Relaxed crystal structures

Pr2PdSn6 (Cmmm), relaxed in r2SCAN:
{"group": "Cmmm", "cell": {"a": 4.444, "b": 23.821, "c": 4.535}, "sites": [["Pr", "4i", 0, 0.1743, 0], ["Pd", "2c", 0.5, 0, 0.5], ["Sn", "4i", 0, 0.432, 0], ["Sn", "4j", 0, 0.0693, 0.5], ["Sn", "4j", 0, 0.2905, 0.5]]}

Y2PdGe6 (C2/m), relaxed in r2SCAN:
{"group": "C2/m", "cell": {"a": 8.058, "b": 8.194, "c": 11.007, "beta": 100.44}, "sites": [["Y", "8j", 0.416, 0.2509, 0.1625], ["Pd", "4i", 0.197, 0, 0.2858], ["Ge", "8j", 0.2218, 0.278, 0.3866], ["Ge", "4i", 0.64, 0, 0.0822], ["Ge", "4i", 0.1454, 0, 0.0587], ["Ge", "4i", 0.5016, 0, 0.3865], ["Ge", "4i", 0.942, 0, 0.3861]]}

Y2PdPb6 (Fm-3m), relaxed in r2SCAN:
{"group": "Fm-3m", "cell": {"a": 10.131}, "sites": [["Y", "8c", 0.25, 0.25, 0.25], ["Pd", "4a", 0, 0, 0], ["Pb", "24e", 0.2668, 0, 0]]}

La2PdPb6 (Fm-3m), relaxed in r2SCAN:
{"group": "Fm-3m", "cell": {"a": 10.214}, "sites": [["La", "8c", 0.25, 0.25, 0.25], ["Pd", "4a", 0, 0, 0], ["Pb", "24e", 0.2679, 0, 0]]}

Lu2NiGe6 (C2/m), relaxed in r2SCAN:
{"group": "C2/m", "cell": {"a": 7.847, "b": 7.94, "c": 10.715, "beta": 100.5}, "sites": [["Lu", "8j", 0.4161, 0.2514, 0.1629], ["Ni", "4i", 0.1963, 0, 0.2826], ["Ge", "8j", 0.2206, 0.2693, 0.3824], ["Ge", "4i", 0.6425, 0, 0.0858], ["Ge", "4i", 0.1458, 0, 0.0647], ["Ge", "4i", 0.4914, 0, 0.3821], ["Ge", "4i", 0.95, 0, 0.3818]]}

Lu2NiSi6 (C2/m), relaxed in r2SCAN:
{"group": "C2/m", "cell": {"a": 7.573, "b": 7.656, "c": 10.461, "beta": 100.44}, "sites": [["Lu", "8j", 0.4162, 0.2499, 0.1633], ["Ni", "4i", 0.1957, 0, 0.2836], ["Si", "8j", 0.2215, 0.2707, 0.3852], ["Si", "4i", 0.6423, 0, 0.0721], ["Si", "4i", 0.1419, 0, 0.0645], ["Si", "4i", 0.4927, 0, 0.3849], ["Si", "4i", 0.9493, 0, 0.3848]]}

Sc2NiGe6 (C2/m), relaxed in BEEF-vdW:
{"group": "C2/m", "cell": {"a": 7.881, "b": 7.907, "c": 10.609, "beta": 100.63}, "sites": [["Sc", "8j", 0.4148, 0.2535, 0.1597], ["Ni", "4i", 0.1951, 0, 0.2779], ["Ge", "8j", 0.2195, 0.2693, 0.378], ["Ge", "4i", 0.64, 0, 0.0962], ["Ge", "4i", 0.1498, 0, 0.0592], ["Ge", "4i", 0.4895, 0, 0.378], ["Ge", "4i", 0.9495, 0, 0.3776]]}

Lu2NiGe6 (C2/m), relaxed in BEEF-vdW:
{"group": "C2/m", "cell": {"a": 7.974, "b": 8.056, "c": 10.791, "beta": 100.56}, "sites": [["Lu", "8j", 0.4156, 0.2522, 0.161], ["Ni", "4i", 0.1958, 0, 0.2816], ["Ge", "8j", 0.2202, 0.2696, 0.381], ["Ge", "4i", 0.6415, 0, 0.0905], ["Ge", "4i", 0.1475, 0, 0.0627], ["Ge", "4i", 0.4911, 0, 0.3805], ["Ge", "4i", 0.9486, 0, 0.3801]]}

Lu2PtGe6 (C2/m), relaxed in r2SCAN:
{"group": "C2/m", "cell": {"a": 7.985, "b": 8.04, "c": 10.968, "beta": 100.34}, "sites": [["Lu", "8j", 0.4149, 0.2522, 0.1598], ["Pt", "4i", 0.1958, 0, 0.2794], ["Ge", "8j", 0.2216, 0.2772, 0.3855], ["Ge", "4i", 0.6393, 0, 0.0889], ["Ge", "4i", 0.1473, 0, 0.0538], ["Ge", "4i", 0.4998, 0, 0.3857], ["Ge", "4i", 0.9435, 0, 0.3852]]}
